Relaxed structures: P6/mmm NdGa2(10-12) on Fm-3m TiC(100)

1 cell of NdGa2(10-12) on 4 of TiC(100), with [1-210] along [001]; the film is strained by +2.2% and +1.8% in the plane and −1.5% along its normal. The learned potential PET-MAD placed the film on the substrate, for up to three pairs of terminations. DFT then relaxed up to 6 Å on each side of the interface, with the rest of the substrate held and the rest of the film rigid, and the same atoms of each slab alone.

The interface (24 C, 14 Ga, 7 Nd and 24 Ti atoms), relaxed in r2SCAN+rVV10:
69
Lattice="3.0589 3.0589 0 -6.1178 6.1178 0 0 0 38.4" pbc="T T F"
C -0.001 3.059 6.873
C 3.058 3.059 6.873
C -3.06 6.118 6.873
C -0.001 6.118 6.873
Ti 1.528 1.53 6.974
Ti -1.531 4.589 6.974
Ti 1.528 4.589 6.974
Ti -1.531 7.648 6.974
C 1.528 1.529 9.046
C -1.531 4.588 9.046
C 1.528 4.588 9.046
C -1.531 7.647 9.046
Ti -0.001 0.002 9.063
Ti -3.06 3.061 9.063
Ti -0.001 3.061 9.063
Ti -3.06 6.12 9.063
Ti -1.53 1.532 11.207
Ti 1.528 1.532 11.207
C 0 3.058 11.199
C 3.058 3.058 11.199
Ti -4.589 4.591 11.207
Ti -1.53 4.591 11.207
C -3.059 6.117 11.199
C 0 6.117 11.199
C -1.527 1.528 13.385
C 1.529 1.53 13.371
Ti -3.058 3.058 13.353
Ti 0.002 3.057 13.354
C -4.588 4.588 13.381
C -1.529 4.588 13.359
Ti -6.117 6.117 13.36
Ti -3.057 6.116 13.36
Ti -1.517 1.517 15.485
C -3.054 3.053 15.524
Ti -4.592 4.592 15.499
Ti -1.524 4.582 15.5
C -3.063 6.122 15.544
Ti -4.588 7.646 15.512
C 0.008 3.05 15.551
C -6.117 6.116 15.564
Ti 0.017 3.041 17.621
C -1.53 4.589 17.602
Ti -3.074 6.132 17.603
Ti 0.012 6.105 17.559
C 1.528 1.531 17.704
Ti 3.059 3.058 17.655
C 1.536 4.582 17.846
C -1.531 7.649 17.75
Ga -1.567 4.624 19.596
Ga -1.177 7.293 19.757
Nd 1.353 4.763 20.46
Ga -2.556 8.67 21.259
Ga 1.282 1.773 21.763
Nd -2.582 5.638 22.272
Ga -0.225 3.28 23.02
Ga 0.477 5.638 23.458
Nd 2.771 3.342 24.213
Ga -1.01 7.127 24.758
Ga -3.297 6.354 25.366
Nd -0.998 4.055 25.973
Ga 1.308 1.739 26.67
Ga 2.094 4.012 27.317
Nd -1.735 7.85 27.801
Ga 0.557 5.548 28.524
Ga -1.75 4.796 29.179
Nd 0.545 2.504 29.773
Ga -3.291 6.34 30.565
Ga -2.688 8.797 30.747
Nd -0.334 6.439 31.343

The strained slab of P6/mmm NdGa2(10-12) alone (14 Ga and 7 Nd atoms), relaxed in r2SCAN+rVV10:
21
Lattice="3.0589 3.0589 0 -6.1178 6.1178 0 0 0 25.6" pbc="T T F"
Ga -1.401 4.453 6.986
Ga -0.725 6.836 7.583
Nd 1.424 4.687 7.803
Ga -2.422 8.533 8.488
Ga 1.389 1.663 9.098
Nd -2.551 5.603 9.708
Ga -0.214 3.266 10.143
Ga 0.589 5.522 10.893
Nd 2.824 3.286 11.512
Ga -0.963 7.076 12.079
Ga -3.25 6.303 12.687
Nd -0.951 4.004 13.294
Ga 1.356 1.688 13.991
Ga 2.141 3.961 14.638
Nd -1.687 7.799 15.122
Ga 0.604 5.498 15.845
Ga -1.702 4.745 16.5
Nd 0.592 2.453 17.094
Ga -3.244 6.29 17.886
Ga -2.64 8.746 18.068
Nd -0.287 6.388 18.664

The interface (24 C, 14 Ga, 7 Nd and 24 Ti atoms), relaxed in r2SCAN+rVV10:
69
Lattice="3.0589 3.0589 0 -6.1178 6.1178 0 0 0 38.4" pbc="T T F"
C -0.001 3.059 6.969
C 3.058 3.059 6.969
C -3.06 6.118 6.969
C -0.001 6.118 6.969
Ti 1.528 1.53 7.07
Ti -1.531 4.589 7.07
Ti 1.528 4.589 7.07
Ti -1.531 7.648 7.07
C 1.528 1.529 9.142
C -1.531 4.588 9.142
C 1.528 4.588 9.142
C -1.531 7.647 9.142
Ti -0.001 0.002 9.159
Ti -3.06 3.061 9.159
Ti -0.001 3.061 9.159
Ti -3.06 6.12 9.159
Ti -1.53 1.532 11.303
Ti 1.528 1.532 11.303
C 0 3.058 11.296
C 3.058 3.058 11.296
Ti -4.589 4.591 11.303
Ti -1.53 4.591 11.303
C -3.059 6.117 11.296
C 0 6.117 11.296
Ti 0.002 3.056 13.429
Ti -0.006 6.123 13.445
C -1.528 1.528 13.466
C -4.591 4.591 13.489
C -1.533 4.592 13.46
Ti -6.109 6.109 13.455
Ti -3.064 6.122 13.456
C -4.582 7.641 13.471
Ti 1.537 4.579 15.542
C 0.009 3.049 15.563
Ti -1.548 4.606 15.575
C -0.01 6.126 15.631
Ti -4.562 7.62 15.619
Ti -1.536 7.652 15.617
C -3.06 6.117 15.68
C -3.054 9.17 15.677
Ti 0.013 3.044 17.509
Ti -0.001 6.117 17.666
C 1.512 1.545 17.832
Ti 3.042 3.074 17.795
C -1.524 4.582 17.794
Ti -3.039 6.096 17.807
C 1.5 4.616 17.884
C -1.514 7.63 17.986
Ga -4.397 7.45 19.91
Nd -0.639 3.689 19.963
Ga 2.495 3.616 20.907
Nd -1.415 7.527 20.876
Ga 0.867 5.241 22.059
Ga -1.47 4.518 22.631
Nd 0.904 2.145 23.149
Ga -2.984 6.033 23.737
Ga -2.168 8.276 24.396
Nd 0.096 6.009 24.974
Ga 2.394 3.712 25.583
Ga 0.108 2.939 26.192
Nd -3.668 6.722 26.859
Ga -1.427 4.467 27.498
Ga -0.573 6.673 28.369
Nd 1.71 4.397 28.636
Ga -2.237 8.336 29.263
Ga -4.559 7.601 29.857
Nd -2.29 5.329 30.676
Ga -0.106 3.146 30.821
Ga 0.587 5.511 31.345

The strained slab of P6/mmm NdGa2(10-12) alone (14 Ga and 7 Nd atoms), relaxed in r2SCAN+rVV10:
21
Lattice="3.0589 3.0589 0 -6.1178 6.1178 0 0 0 25.6" pbc="T T F"
Nd -0.556 3.582 7.022
Ga -4.311 7.337 7.597
Ga 2.407 3.678 7.768
Nd -1.442 7.528 8.624
Ga 0.859 5.227 9.173
Ga -1.449 4.476 9.837
Nd 0.838 2.191 10.501
Ga -3.014 6.041 10.997
Ga -2.182 8.268 11.736
Nd 0.094 5.991 12.285
Ga 2.392 3.694 12.894
Ga 0.106 2.921 13.502
Nd -3.67 6.704 14.17
Ga -1.429 4.449 14.809
Ga -0.575 6.654 15.679
Nd 1.708 4.379 15.947
Ga -2.239 8.318 16.574
Ga -4.561 7.583 17.168
Nd -2.292 5.311 17.987
Ga -0.108 3.128 18.132
Ga 0.585 5.493 18.656
